Relaxed structures from a DFT study of these cases:
- tetrakis(dimethylamido)hafnium adsorbed on a full inhibitor layer of benzenethiol (bound by PhSH → C6H5* + S* + ½ H2; 2.0 per nm²) on bare W(110)
- the reaction Hf(NMe2)4 → C8H23HfN4* + H* (by C-H scission; Hf(NMe2)4 = tetrakis(dimethylamido)hafnium) at a full inhibitor layer of benzenethiol (bound by PhSH → C6H5* + S* + ½ H2; 2.0 per nm²) on bare W(110)
- the reaction Hf(NMe2)4 → Hf(NMe2)3* + NMe2* (Hf(NMe2)4 = tetrakis(dimethylamido)hafnium) at a full inhibitor layer of benzenethiol (bound by PhSH → C6H5* + S* + ½ H2; 2.0 per nm²) on bare W(110)
- the reaction [S]* + Hf(NMe2)4 → NMe2* + [S]Hf(NMe2)3* (Hf(NMe2)4 = tetrakis(dimethylamido)hafnium) at a full inhibitor layer of benzenethiol (bound by PhSH → C6H5* + S* + ½ H2; 2.0 per nm²) on bare W(110)
- tetrakis(dimethylamido)hafnium adsorbed on a full inhibitor layer of benzenethiol (bound by PhSH → C6H5* + S* + ½ H2; 2.0 per nm²), less one molecule per cell, on bare W(110)
- the reaction Hf(NMe2)4 → C8H23HfN4* + H* (by C-H scission; Hf(NMe2)4 = tetrakis(dimethylamido)hafnium) at a full inhibitor layer of benzenethiol (bound by PhSH → C6H5* + S* + ½ H2; 2.0 per nm²), less one molecule per cell, on bare W(110)

They can include metastable forms and reference structures, such as a clean host or a free molecule. Learned potentials proposed many of the starting structures, and made any amorphous part.

A slab (C18H15S3W84), relaxed in r2SCAN+rVV10 with the first 42 atoms held:
120
Lattice="12.9382 0 0 -5.9863 11.47 0 0 0 22.5" pbc="T T F"
W 3.862 0.273 6
W 11.586 0.819 6
W 6.373 1.365 6
W 1.159 1.912 6
W 8.883 2.458 6
W 3.669 3.004 6
W -1.545 3.55 6
W 6.179 4.096 6
W 0.965 4.643 6
W 8.69 5.189 6
W 3.476 5.735 6
W -1.738 6.281 6
W 5.986 6.827 6
W 0.772 7.374 6
W 8.497 7.92 6
W 3.283 8.466 6
W -1.931 9.012 6
W 5.793 9.558 6
W 0.579 10.104 6
W -4.635 10.651 6
W 3.09 11.197 6
W 0 0 8.235
W 7.724 0.546 8.235
W 2.51 1.092 8.235
W 10.235 1.639 8.235
W 5.021 2.185 8.235
W -0.193 2.731 8.235
W 7.531 3.277 8.235
W 2.317 3.823 8.235
W 10.042 4.37 8.235
W 4.828 4.916 8.235
W -0.386 5.462 8.235
W 7.338 6.008 8.235
W 2.124 6.554 8.235
W -3.09 7.101 8.235
W 4.635 7.647 8.235
W -0.579 8.193 8.235
W 7.145 8.739 8.235
W 1.931 9.285 8.235
W -3.283 9.832 8.235
W 4.441 10.378 8.235
W -0.772 10.924 8.235
W 8.884 2.455 10.441
W 0.79 7.388 10.44
W 0.563 10.103 10.448
W -4.632 10.656 10.423
W 3.855 0.282 10.486
W 11.59 0.826 10.482
W 6.369 1.35 10.484
W 1.15 1.897 10.481
W 3.662 3.011 10.462
W -1.551 3.542 10.515
W 6.183 4.101 10.477
W 0.975 4.631 10.461
W 8.672 5.161 10.468
W 3.49 5.755 10.46
W -1.742 6.277 10.471
W 5.993 6.819 10.498
W 8.5 7.908 10.482
W 3.281 8.481 10.491
W -1.932 9.004 10.458
W 5.79 9.555 10.482
W 3.07 11.196 10.475
W 7.7 0.497 12.607
W 2.495 1.105 12.601
W 2.336 3.801 12.617
W -0.313 5.553 12.611
W 2.121 6.505 12.619
W 7.179 8.813 12.619
W 1.922 9.302 12.644
W 10.212 1.573 12.67
W 7.523 3.244 12.668
W 10.008 4.371 12.68
W 4.818 4.843 12.678
W -3.132 7.031 12.703
W 4.676 7.635 12.714
W -0.597 8.199 12.661
W -3.271 9.84 12.65
W 6.939 11.459 12.676
W 4.996 2.126 12.779
W -0.148 2.803 12.814
W 7.373 6.023 12.824
W 4.413 10.392 12.785
W -0.775 10.924 12.788
C 12.081 1.549 14.339
C -2.453 8.183 14.332
S -1.267 4.429 14.421
C 6.672 4.727 14.355
S 6.398 7.572 14.443
S 2.887 7.892 14.404
C 10.675 1.614 14.807
C 7.397 3.54 14.817
C 5.266 4.832 14.804
C -1.065 8.071 14.821
C -3.178 9.393 14.78
C -0.077 0.429 14.869
C 10 0.372 14.95
C 6.639 2.329 14.882
C 4.523 3.627 14.918
C -2.414 10.601 14.882
C 5.182 2.341 14.953
C -0.325 9.266 14.987
C -0.96 10.565 14.964
C 4.762 10.607 14.996
C 6.198 10.691 15.09
H -0.702 7.145 15.248
H 3.091 0.028 15.271
H 8.989 0.341 15.347
H 0.916 0.584 15.272
H 7.12 1.425 15.257
H 10.316 2.488 15.336
H 8.36 3.623 15.307
H 3.504 3.665 15.304
H 4.901 5.729 15.289
H -4.128 9.298 15.29
H 0.68 9.218 15.39
H 4.283 9.746 15.448
H 4.688 1.555 15.507
H 6.72 9.852 15.532
H -0.46 11.345 15.525

A slab (C26H39HfN4S3W84), relaxed in r2SCAN+rVV10 with the first 42 atoms held:
157
Lattice="12.9382 0 0 -5.9863 11.47 0 0 0 30" pbc="T T F"
W 3.862 0.273 6
W 11.586 0.819 6
W 6.373 1.365 6
W 1.159 1.912 6
W 8.883 2.458 6
W 3.669 3.004 6
W -1.545 3.55 6
W 6.179 4.096 6
W 0.965 4.643 6
W 8.69 5.189 6
W 3.476 5.735 6
W -1.738 6.281 6
W 5.986 6.827 6
W 0.772 7.374 6
W 8.497 7.92 6
W 3.283 8.466 6
W -1.931 9.012 6
W 5.793 9.558 6
W 0.579 10.104 6
W -4.635 10.651 6
W 3.09 11.197 6
W 0 0 8.235
W 7.724 0.546 8.235
W 2.51 1.092 8.235
W 10.235 1.639 8.235
W 5.021 2.185 8.235
W -0.193 2.731 8.235
W 7.531 3.277 8.235
W 2.317 3.823 8.235
W 10.042 4.37 8.235
W 4.828 4.916 8.235
W -0.386 5.462 8.235
W 7.338 6.008 8.235
W 2.124 6.554 8.235
W -3.09 7.101 8.235
W 4.635 7.647 8.235
W -0.579 8.193 8.235
W 7.145 8.739 8.235
W 1.931 9.285 8.235
W -3.283 9.832 8.235
W 4.441 10.378 8.235
W -0.772 10.924 8.235
W 8.881 2.457 10.433
W 3.681 3.004 10.428
W -1.755 6.308 10.436
W 0.568 10.096 10.44
W -4.638 10.647 10.429
W 3.854 0.277 10.472
W 11.589 0.826 10.474
W 6.385 1.348 10.473
W 1.153 1.909 10.483
W -1.543 3.539 10.476
W 6.198 4.109 10.491
W 0.971 4.642 10.458
W 8.671 5.19 10.497
W 3.481 5.747 10.478
W 5.995 6.816 10.501
W 0.783 7.369 10.462
W 8.489 7.909 10.524
W 3.271 8.475 10.491
W -1.936 9.001 10.466
W 5.788 9.551 10.495
W 3.081 11.203 10.481
W 10.04 4.364 12.549
W 7.728 0.509 12.598
W 2.514 1.074 12.59
W 2.391 3.755 12.632
W -0.443 5.516 12.585
W 1.93 9.289 12.638
W 0.001 0.014 12.666
W 10.248 1.631 12.701
W 5.001 2.124 12.739
W -0.145 2.84 12.747
W 7.492 3.23 12.693
W 4.829 4.829 12.67
W 2.092 6.491 12.669
W 4.658 7.624 12.687
W -0.609 8.207 12.686
W 7.163 8.81 12.656
W -3.27 9.828 12.667
W -0.746 10.942 12.733
W -3.103 7.058 12.848
W 4.411 10.417 12.777
W 7.386 6.037 13.056
C -0.863 1.657 14.334
S 0.939 4.679 14.332
C -2.319 8.367 14.313
C 6.464 4.73 14.406
S 2.907 7.928 14.439
H 9.782 4.087 14.498
H 4.492 5.733 14.54
S 6.223 7.602 14.529
N 9.003 6.13 14.643
C -0.03 0.557 14.838
C 10.678 1.663 14.83
C 6.444 2.301 14.802
C 7.197 3.525 14.799
C 4.315 3.602 14.772
C -3.077 9.558 14.77
C -2.315 10.773 14.774
C 4.991 2.317 14.903
C 5.076 4.839 14.893
C -0.954 8.232 14.854
C -0.865 10.72 14.93
C 10.056 0.384 14.976
C -0.231 9.434 15.011
C 4.859 10.653 14.976
C 6.302 10.779 15.014
H 3.184 0.212 15.135
H 3.279 3.603 15.111
C 9.825 5.022 15.118
H 0.96 0.753 15.234
H 6.939 1.408 15.183
H -2.077 5.33 15.286
H -0.593 7.313 15.303
H 9.045 0.314 15.372
H 10.304 2.498 15.409
H 8.069 3.577 15.429
H 0.78 9.411 15.407
H -3.965 9.491 15.385
H 4.432 9.76 15.422
H 6.865 9.95 15.418
H 5.613 0.051 15.461
H 4.505 1.568 15.513
H 8.3 7.842 15.685
C 8.763 6.887 15.882
H 9.446 4.629 16.074
H -3.228 7.067 16.403
H 8.093 6.309 16.534
Hf 4.688 6.534 16.735
H 1.582 7.319 16.694
H 0.816 5.742 16.86
H 5.887 3.71 17.005
H 2.042 3.827 17.339
N 2.885 5.758 17.255
C 1.586 6.401 17.282
H 5.978 10.111 17.447
H 6.864 8.571 17.46
N 4.766 8.384 17.6
H 3.583 10.135 17.643
H 3.744 3.913 17.823
H 7.417 4.057 17.816
C 6.324 4.175 17.887
C 2.79 4.441 17.863
H 2.697 8.626 17.922
C 5.998 9.098 17.871
N 5.956 5.574 17.997
C 3.639 9.14 18.11
H 1.284 6.644 18.312
H 5.997 3.612 18.774
H 2.485 4.504 18.917
H 6.162 9.211 18.954
C 6.535 6.122 19.211
H 7.634 6.152 19.154
H 3.725 9.296 19.195
H 6.171 7.127 19.405
H 6.276 5.497 20.077

A slab (C20H21NS2W84), relaxed in r2SCAN+rVV10 with the first 42 atoms held:
128
Lattice="12.9382 0 0 -5.9863 11.47 0 0 0 30" pbc="T T F"
W 3.862 0.273 6
W 11.586 0.819 6
W 6.373 1.365 6
W 1.159 1.912 6
W 8.883 2.458 6
W 3.669 3.004 6
W -1.545 3.55 6
W 6.179 4.096 6
W 0.965 4.643 6
W 8.69 5.189 6
W 3.476 5.735 6
W -1.738 6.281 6
W 5.986 6.827 6
W 0.772 7.374 6
W 8.497 7.92 6
W 3.283 8.466 6
W -1.931 9.012 6
W 5.793 9.558 6
W 0.579 10.104 6
W -4.635 10.651 6
W 3.09 11.197 6
W 0 0 8.235
W 7.724 0.546 8.235
W 2.51 1.092 8.235
W 10.235 1.639 8.235
W 5.021 2.185 8.235
W -0.193 2.731 8.235
W 7.531 3.277 8.235
W 2.317 3.823 8.235
W 10.042 4.37 8.235
W 4.828 4.916 8.235
W -0.386 5.462 8.235
W 7.338 6.008 8.235
W 2.124 6.554 8.235
W -3.09 7.101 8.235
W 4.635 7.647 8.235
W -0.579 8.193 8.235
W 7.145 8.739 8.235
W 1.931 9.285 8.235
W -3.283 9.832 8.235
W 4.441 10.378 8.235
W -0.772 10.924 8.235
W 8.883 2.451 10.436
W 3.681 3.008 10.431
W -1.751 6.312 10.442
W 0.571 10.098 10.439
W -4.64 10.65 10.433
W 3.853 0.284 10.472
W 11.587 0.823 10.484
W 6.384 1.35 10.476
W 1.151 1.911 10.491
W -1.545 3.547 10.492
W 6.193 4.105 10.476
W 0.967 4.644 10.467
W 8.68 5.192 10.505
W 3.464 5.741 10.466
W 5.989 6.806 10.457
W 0.781 7.37 10.464
W 8.491 7.914 10.51
W 3.286 8.474 10.506
W -1.941 9.008 10.467
W 5.794 9.548 10.494
W 3.088 11.197 10.489
W 7.734 0.525 12.605
W 2.515 1.091 12.592
W 2.387 3.777 12.632
W 10.054 4.372 12.572
W -0.458 5.524 12.612
W 4.703 7.592 12.644
W 7.116 8.718 12.613
W 1.885 9.308 12.636
W 12.928 0 12.671
W 10.245 1.616 12.69
W 4.998 2.148 12.735
W 7.509 3.24 12.675
W 4.849 4.885 12.676
W 2.095 6.517 12.659
W -0.615 8.228 12.684
W -3.276 9.843 12.664
W -0.743 10.958 12.735
W -0.131 2.831 12.773
W 7.369 6.024 12.906
W -3.121 7.09 12.857
W 4.431 10.364 12.858
S 0.977 4.736 14.35
C -2.319 8.366 14.344
C -0.834 1.626 14.352
C 6.5 4.788 14.374
S 3.051 8.036 14.351
N 8.757 6.343 14.573
H 9.895 4.51 14.748
C -0.069 0.455 14.826
C 10.713 1.721 14.837
C 6.467 2.367 14.837
C 7.235 3.572 14.789
C 5.123 4.909 14.848
C -0.942 8.252 14.848
C -3.074 9.568 14.779
C -2.318 10.784 14.789
C 5.02 2.409 14.924
C 4.376 3.705 14.93
C -0.866 10.746 14.924
C 10.005 0.503 15.018
C -0.216 9.461 14.97
C 4.716 10.712 15.048
C 6.16 10.716 15.001
H 3.178 0.222 15.148
H 6.949 1.466 15.214
H 7.582 7.996 15.162
H 0.911 0.581 15.272
H 10.362 2.623 15.322
H 3.358 3.733 15.309
C 9.591 5.404 15.325
H 4.731 5.83 15.264
H -0.555 7.338 15.285
H 8.996 0.512 15.423
H 8.133 3.613 15.382
H 0.799 9.442 15.357
H -3.977 9.508 15.369
H 6.659 9.837 15.397
H 5.606 0.074 15.468
H 4.513 1.624 15.467
C 8.141 7.176 15.614
H 4.237 9.882 15.552
H -2.432 5.906 15.655
H 9.07 5.022 16.212
H 7.428 6.564 16.18
H 8.898 7.577 16.297

A slab (C20H34HfN4S2W84), relaxed in r2SCAN+rVV10 with the first 42 atoms held:
145
Lattice="12.9382 0 0 -5.9863 11.47 0 0 0 27.5" pbc="T T F"
W 3.862 0.273 6
W 11.586 0.819 6
W 6.373 1.365 6
W 1.159 1.912 6
W 8.883 2.458 6
W 3.669 3.004 6
W -1.545 3.55 6
W 6.179 4.096 6
W 0.965 4.643 6
W 8.69 5.189 6
W 3.476 5.735 6
W -1.738 6.281 6
W 5.986 6.827 6
W 0.772 7.374 6
W 8.497 7.92 6
W 3.283 8.466 6
W -1.931 9.012 6
W 5.793 9.558 6
W 0.579 10.104 6
W -4.635 10.651 6
W 3.09 11.197 6
W 0 0 8.235
W 7.724 0.546 8.235
W 2.51 1.092 8.235
W 10.235 1.639 8.235
W 5.021 2.185 8.235
W -0.193 2.731 8.235
W 7.531 3.277 8.235
W 2.317 3.823 8.235
W 10.042 4.37 8.235
W 4.828 4.916 8.235
W -0.386 5.462 8.235
W 7.338 6.008 8.235
W 2.124 6.554 8.235
W -3.09 7.101 8.235
W 4.635 7.647 8.235
W -0.579 8.193 8.235
W 7.145 8.739 8.235
W 1.931 9.285 8.235
W -3.283 9.832 8.235
W 4.441 10.378 8.235
W -0.772 10.924 8.235
W -1.754 6.296 10.442
W -4.633 10.644 10.431
W 3.856 0.271 10.465
W 11.59 0.828 10.478
W 6.385 1.372 10.506
W 1.16 1.909 10.489
W 8.874 2.463 10.467
W 3.707 3.02 10.452
W -1.541 3.533 10.494
W 6.18 4.114 10.481
W 0.967 4.639 10.47
W 8.685 5.161 10.453
W 3.473 5.742 10.493
W 5.968 6.812 10.478
W 0.774 7.359 10.457
W 8.491 7.926 10.479
W 3.257 8.48 10.454
W -1.934 9.011 10.459
W 5.792 9.554 10.486
W 0.573 10.097 10.462
W 3.087 11.218 10.473
W 7.74 0.545 12.604
W 2.548 1.104 12.593
W 5.033 2.227 12.605
W 2.38 3.802 12.621
W 10.053 4.374 12.603
W -0.462 5.489 12.624
W 7.332 5.995 12.627
W 4.549 7.617 12.629
W 1.916 9.275 12.597
W -5.937 11.447 12.647
W 10.283 1.585 12.728
W 2.098 6.548 12.659
W -3.123 7.044 12.695
W -0.59 8.211 12.664
W 7.148 8.754 12.654
W -3.267 9.83 12.652
W 4.393 10.339 12.729
W -0.147 2.789 12.785
W 7.548 3.294 12.802
W -0.746 10.954 12.79
W 4.81 4.905 12.881
C 12.145 1.476 14.334
C -2.407 8.211 14.328
S 0.945 4.648 14.354
S 6.16 7.273 14.373
H 10.023 3.77 14.662
C 0.082 0.39 14.806
C 10.746 1.396 14.836
C -1.009 8.127 14.802
C -3.132 9.426 14.774
H 5.013 2.587 14.893
C -0.266 9.342 14.916
C 5.027 10.389 14.944
C -2.377 10.643 14.881
C 6.472 10.556 14.899
C 10.201 0.076 15
C -0.926 10.635 14.963
H 7.994 1.278 15.128
N 7.917 3.394 15.055
N 4.694 4.679 15.128
H 1.055 0.611 15.229
H 9.078 5.162 15.195
H 3.121 0.066 15.271
H 3.341 3.04 15.283
C 9.179 4.071 15.342
H 3.574 6.478 15.295
H -0.629 7.219 15.256
H -4.064 9.321 15.313
H 0.755 9.302 15.294
H 7.062 9.751 15.321
H 4.634 9.467 15.356
H 3.226 11.416 15.42
H 10.41 2.154 15.527
C 4.389 3.28 15.492
H -0.441 11.437 15.509
C 7.726 2.124 15.77
Hf 6.822 5.099 15.781
C 3.797 5.59 15.888
H 6.682 2.006 16.051
H 2.853 5.097 16.129
H 9.557 3.873 16.352
H 4.613 3.048 16.533
H -2.954 6.327 16.452
H 8.332 2.083 16.681
H 4.252 5.916 16.83
N 7.904 6.581 16.757
C 9.283 6.828 17.118
H -3.415 7.899 17.067
H 5.989 7.294 17.309
H 7.256 8.52 17.328
C 7.048 7.457 17.533
N 6.304 4.332 17.663
H 4.21 4.256 18.015
H 8.414 4.317 17.952
H 9.495 6.502 18.151
C 5.159 4.085 18.515
C 7.484 4.168 18.502
H 7.178 7.301 18.615
H 5.15 3.051 18.898
H 7.521 3.156 18.935
H 7.494 4.882 19.34
H 5.183 4.744 19.398

A slab (C20H34HfN4S2W84), relaxed in r2SCAN+rVV10 with the first 42 atoms held:
145
Lattice="12.9382 0 0 -5.9863 11.47 0 0 0 27.5" pbc="T T F"
W 3.862 0.273 6
W 11.586 0.819 6
W 6.373 1.365 6
W 1.159 1.912 6
W 8.883 2.458 6
W 3.669 3.004 6
W -1.545 3.55 6
W 6.179 4.096 6
W 0.965 4.643 6
W 8.69 5.189 6
W 3.476 5.735 6
W -1.738 6.281 6
W 5.986 6.827 6
W 0.772 7.374 6
W 8.497 7.92 6
W 3.283 8.466 6
W -1.931 9.012 6
W 5.793 9.558 6
W 0.579 10.104 6
W -4.635 10.651 6
W 3.09 11.197 6
W 0 0 8.235
W 7.724 0.546 8.235
W 2.51 1.092 8.235
W 10.235 1.639 8.235
W 5.021 2.185 8.235
W -0.193 2.731 8.235
W 7.531 3.277 8.235
W 2.317 3.823 8.235
W 10.042 4.37 8.235
W 4.828 4.916 8.235
W -0.386 5.462 8.235
W 7.338 6.008 8.235
W 2.124 6.554 8.235
W -3.09 7.101 8.235
W 4.635 7.647 8.235
W -0.579 8.193 8.235
W 7.145 8.739 8.235
W 1.931 9.285 8.235
W -3.283 9.832 8.235
W 4.441 10.378 8.235
W -0.772 10.924 8.235
W -1.755 6.298 10.438
W -4.63 10.643 10.43
W 3.855 0.272 10.465
W 11.59 0.828 10.475
W 6.384 1.374 10.503
W 1.161 1.909 10.489
W 8.873 2.46 10.46
W 3.705 3.022 10.457
W -1.543 3.534 10.489
W 6.176 4.118 10.477
W 0.966 4.64 10.47
W 8.685 5.158 10.453
W 3.472 5.741 10.502
W 5.969 6.811 10.484
W 0.775 7.359 10.456
W 8.492 7.923 10.481
W 3.258 8.479 10.456
W -1.933 9.011 10.459
W 5.792 9.555 10.486
W 0.574 10.1 10.464
W 3.09 11.216 10.475
W 7.739 0.548 12.601
W 2.555 1.107 12.598
W 5.034 2.235 12.595
W 2.378 3.806 12.634
W 10.048 4.362 12.59
W -0.463 5.489 12.617
W 7.34 5.982 12.637
W 4.551 7.629 12.631
W 1.917 9.275 12.6
W -5.931 11.443 12.64
W 10.291 1.589 12.723
W 2.1 6.553 12.657
W -3.12 7.035 12.697
W -0.586 8.21 12.661
W 7.152 8.757 12.651
W -3.259 9.828 12.653
W 4.395 10.337 12.73
W -0.158 2.784 12.78
W 7.541 3.304 12.805
W -0.751 10.963 12.794
W 4.785 4.91 12.922
C 12.142 1.464 14.328
S 6.191 7.257 14.349
C -2.4 8.198 14.334
S 0.876 4.588 14.355
C 0.114 0.4 14.787
C 10.75 1.356 14.842
H 9.989 3.799 14.835
C -1.004 8.109 14.805
C -3.116 9.422 14.77
H 8.202 1.238 14.942
C -0.252 9.317 14.917
C 6.531 10.548 14.868
C -2.351 10.635 14.874
C 10.25 0.024 15.05
N 7.879 3.32 15.005
C 5.09 10.363 14.962
C -0.901 10.615 14.964
H 1.074 0.65 15.223
N 4.555 4.827 15.218
H -0.621 7.193 15.239
H 3.153 0.06 15.266
H 4.682 2.706 15.334
H 3.045 3.32 15.261
H 8.953 5.101 15.331
H -4.043 9.332 15.319
H 0.77 9.27 15.293
H 7.141 9.758 15.288
H 4.72 9.424 15.357
H 10.397 2.121 15.519
C 9.086 4.011 15.452
H 3.281 11.34 15.477
H -0.415 11.404 15.527
H 6.647 1.733 15.578
C 7.704 1.988 15.572
H 4.006 6.845 15.63
C 4.036 3.526 15.678
H 2.668 5.698 15.682
Hf 6.681 4.906 15.84
C 3.726 5.834 15.916
H 9.336 3.778 16.496
H 8.103 1.923 16.591
H -3.227 6.254 16.679
H 3.962 3.512 16.768
N 7.607 6.436 16.848
H 3.84 5.712 17.004
H -3.804 7.886 16.971
H 6.755 8.37 17.061
H 5.472 2.045 17.151
C 8.952 6.829 17.207
H 5.628 7.032 17.302
C 6.663 7.348 17.463
N 6.433 3.886 17.665
C 5.849 2.594 18.007
H 9.128 6.709 18.289
H 6.592 1.955 18.506
H 6.813 7.407 18.551
H 5.015 2.712 18.715
H 7.462 5.345 18.806
C 6.927 4.413 18.937
H 7.608 3.692 19.414
H 6.101 4.577 19.646

A slab (C20H34HfN4S2W84), relaxed in r2SCAN+rVV10 with the first 42 atoms held:
145
Lattice="12.9382 0 0 -5.9863 11.47 0 0 0 27.5" pbc="T T F"
W 3.862 0.273 6
W 11.586 0.819 6
W 6.373 1.365 6
W 1.159 1.912 6
W 8.883 2.458 6
W 3.669 3.004 6
W -1.545 3.55 6
W 6.179 4.096 6
W 0.965 4.643 6
W 8.69 5.189 6
W 3.476 5.735 6
W -1.738 6.281 6
W 5.986 6.827 6
W 0.772 7.374 6
W 8.497 7.92 6
W 3.283 8.466 6
W -1.931 9.012 6
W 5.793 9.558 6
W 0.579 10.104 6
W -4.635 10.651 6
W 3.09 11.197 6
W 0 0 8.235
W 7.724 0.546 8.235
W 2.51 1.092 8.235
W 10.235 1.639 8.235
W 5.021 2.185 8.235
W -0.193 2.731 8.235
W 7.531 3.277 8.235
W 2.317 3.823 8.235
W 10.042 4.37 8.235
W 4.828 4.916 8.235
W -0.386 5.462 8.235
W 7.338 6.008 8.235
W 2.124 6.554 8.235
W -3.09 7.101 8.235
W 4.635 7.647 8.235
W -0.579 8.193 8.235
W 7.145 8.739 8.235
W 1.931 9.285 8.235
W -3.283 9.832 8.235
W 4.441 10.378 8.235
W -0.772 10.924 8.235
W 3.707 3.018 10.448
W -1.755 6.291 10.447
W -4.633 10.644 10.429
W 3.858 0.272 10.465
W 11.591 0.828 10.481
W 6.39 1.374 10.507
W 1.163 1.906 10.487
W 8.887 2.466 10.466
W -1.537 3.534 10.502
W 6.184 4.112 10.48
W 0.967 4.637 10.464
W 8.688 5.159 10.455
W 3.468 5.743 10.493
W 5.967 6.813 10.478
W 0.769 7.353 10.464
W 8.488 7.93 10.47
W 3.256 8.478 10.459
W -1.933 9.011 10.457
W 5.791 9.554 10.487
W 0.573 10.097 10.461
W 3.086 11.216 10.472
W 7.745 0.534 12.602
W 2.544 1.103 12.594
W 5.021 2.219 12.591
W 2.36 3.806 12.612
W -0.47 5.475 12.634
W 7.303 6.008 12.612
W 4.542 7.615 12.64
W 1.916 9.272 12.601
W -5.936 11.444 12.647
W 10.293 1.575 12.726
W 9.99 4.383 12.676
W 2.091 6.547 12.667
W -3.148 7.077 12.702
W -0.582 8.23 12.661
W 7.148 8.754 12.651
W -3.262 9.835 12.654
W 4.394 10.336 12.739
W -0.131 2.78 12.78
W 7.571 3.3 12.831
W -0.745 10.957 12.795
W 4.797 4.896 12.863
H -2.103 5.677 13.771
C -0.762 1.469 14.33
C -2.434 8.253 14.322
S 0.972 4.666 14.368
S 6.169 7.274 14.384
C 8.909 3.953 14.728
C 0.09 0.371 14.81
C 10.777 1.415 14.824
C -1.033 8.143 14.785
C -3.148 9.464 14.78
H 5.054 2.545 14.882
C -0.279 9.354 14.907
C 5.007 10.405 14.947
C 6.452 10.551 14.909
C -2.38 10.677 14.863
C 10.2 0.11 14.988
N 7.648 3.23 14.957
H 8.822 5.033 15.007
C -0.927 10.654 14.962
H 7.694 1.12 15.126
N 4.695 4.638 15.086
H 1.072 0.569 15.223
H 3.129 0.107 15.251
H 3.371 2.98 15.265
H 9.724 3.56 15.331
H 3.558 6.42 15.302
H -0.676 7.235 15.259
H 0.738 9.302 15.295
H -4.077 9.37 15.326
H 7.027 9.734 15.327
H 9.209 0.005 15.407
H 4.597 9.494 15.369
H 10.475 2.185 15.523
C 4.416 3.24 15.466
H -0.444 11.444 15.525
Hf 6.841 5.05 15.747
C 7.658 2.011 15.766
C 3.831 5.542 15.888
H 2.912 5.036 16.196
H -2.865 5.902 16.298
H 6.74 1.963 16.353
H 8.505 1.989 16.455
H 4.646 3.032 16.513
N 8.068 6.456 16.665
H 4.338 5.889 16.798
H -3.079 7.566 16.82
C 9.481 6.544 16.954
H 6.267 7.361 17.302
H 7.659 8.448 17.276
C 7.347 7.41 17.481
N 6.369 4.284 17.624
H 8.489 4.084 17.674
H -3.241 6.251 17.996
H 4.309 4.29 18.104
C 7.614 4.011 18.33
C 5.277 4.059 18.544
H 7.506 7.23 18.556
H 7.614 2.993 18.747
H 5.241 3.013 18.89
H 7.782 4.712 19.161
H 5.385 4.683 19.445

A slab (C20H34HfN4S2W84), relaxed in r2SCAN+rVV10 with the first 42 atoms held:
145
Lattice="12.9382 0 0 -5.9863 11.47 0 0 0 27.5" pbc="T T F"
W 3.862 0.273 6
W 11.586 0.819 6
W 6.373 1.365 6
W 1.159 1.912 6
W 8.883 2.458 6
W 3.669 3.004 6
W -1.545 3.55 6
W 6.179 4.096 6
W 0.965 4.643 6
W 8.69 5.189 6
W 3.476 5.735 6
W -1.738 6.281 6
W 5.986 6.827 6
W 0.772 7.374 6
W 8.497 7.92 6
W 3.283 8.466 6
W -1.931 9.012 6
W 5.793 9.558 6
W 0.579 10.104 6
W -4.635 10.651 6
W 3.09 11.197 6
W 0 0 8.235
W 7.724 0.546 8.235
W 2.51 1.092 8.235
W 10.235 1.639 8.235
W 5.021 2.185 8.235
W -0.193 2.731 8.235
W 7.531 3.277 8.235
W 2.317 3.823 8.235
W 10.042 4.37 8.235
W 4.828 4.916 8.235
W -0.386 5.462 8.235
W 7.338 6.008 8.235
W 2.124 6.554 8.235
W -3.09 7.101 8.235
W 4.635 7.647 8.235
W -0.579 8.193 8.235
W 7.145 8.739 8.235
W 1.931 9.285 8.235
W -3.283 9.832 8.235
W 4.441 10.378 8.235
W -0.772 10.924 8.235
W -1.757 6.291 10.443
W -4.63 10.643 10.428
W 3.857 0.271 10.466
W 11.59 0.829 10.477
W 6.389 1.375 10.504
W 1.164 1.906 10.486
W 8.885 2.466 10.464
W 3.707 3.019 10.453
W -1.537 3.534 10.495
W 6.182 4.113 10.477
W 0.967 4.638 10.462
W 8.688 5.159 10.453
W 3.468 5.741 10.502
W 5.969 6.811 10.484
W 0.771 7.355 10.463
W 8.488 7.929 10.47
W 3.257 8.477 10.46
W -1.932 9.011 10.458
W 5.791 9.554 10.489
W 0.573 10.099 10.463
W 3.088 11.215 10.475
W 7.742 0.538 12.602
W 2.55 1.106 12.6
W 5.019 2.224 12.584
W 2.355 3.808 12.622
W -0.467 5.477 12.625
W 7.309 5.997 12.614
W 4.541 7.628 12.643
W 1.918 9.273 12.606
W -5.926 11.44 12.636
W 10.304 1.574 12.725
W 9.987 4.375 12.666
W 2.092 6.551 12.665
W -3.143 7.077 12.699
W -0.576 8.226 12.657
W 7.152 8.758 12.654
W -3.25 9.831 12.656
W 4.394 10.329 12.736
W -0.147 2.777 12.77
W 7.554 3.31 12.828
W -0.749 10.966 12.799
W 4.771 4.904 12.892
H -2.106 5.681 13.752
C 12.167 1.453 14.32
C -2.425 8.232 14.339
S 0.908 4.606 14.368
S 6.196 7.242 14.361
C 8.92 3.978 14.719
C 0.14 0.389 14.777
C 10.778 1.344 14.837
C -1.023 8.117 14.791
C -3.12 9.459 14.78
N 7.671 3.232 14.95
C -0.256 9.316 14.908
C 6.554 10.534 14.851
C -2.341 10.662 14.872
H 8.33 1.254 14.97
H 8.804 5.036 15.023
C 5.114 10.351 14.962
C -0.891 10.624 14.966
C 10.278 0.013 15.057
H 1.099 0.639 15.217
H 3.102 3.233 15.225
N 4.557 4.792 15.168
H -0.659 7.197 15.236
H 3.176 0.095 15.261
H 4.763 2.674 15.294
H 9.749 3.568 15.294
H 0.763 9.254 15.29
H -4.048 9.387 15.326
H 7.16 9.744 15.275
H 4.744 9.414 15.362
H 10.44 2.113 15.521
H 3.313 11.327 15.493
H -0.402 11.398 15.545
C 7.771 1.944 15.607
C 4.087 3.473 15.636
H 3.959 6.796 15.575
H 6.77 1.539 15.718
Hf 6.662 4.901 15.832
H 2.701 5.59 15.847
C 3.773 5.787 15.934
H 8.252 2.013 16.591
H 4.024 3.457 16.726
N 7.751 6.336 16.823
H -3.078 6.54 16.88
H 6.411 7.959 16.918
H 8.129 8.413 16.939
H 4.034 5.721 17.003
H 5.645 2.011 17.179
H 9.257 4.904 17.218
C 7.398 7.661 17.274
C 9.05 5.969 17.359
N 6.31 3.975 17.677
C 5.877 2.633 18.037
H 9.098 6.159 18.442
H 7.384 7.716 18.375
H 6.652 2.118 18.624
H 4.975 2.662 18.668
H 6.75 5.718 18.799
C 6.455 4.685 18.946
H 5.508 4.675 19.505
H 7.203 4.197 19.589
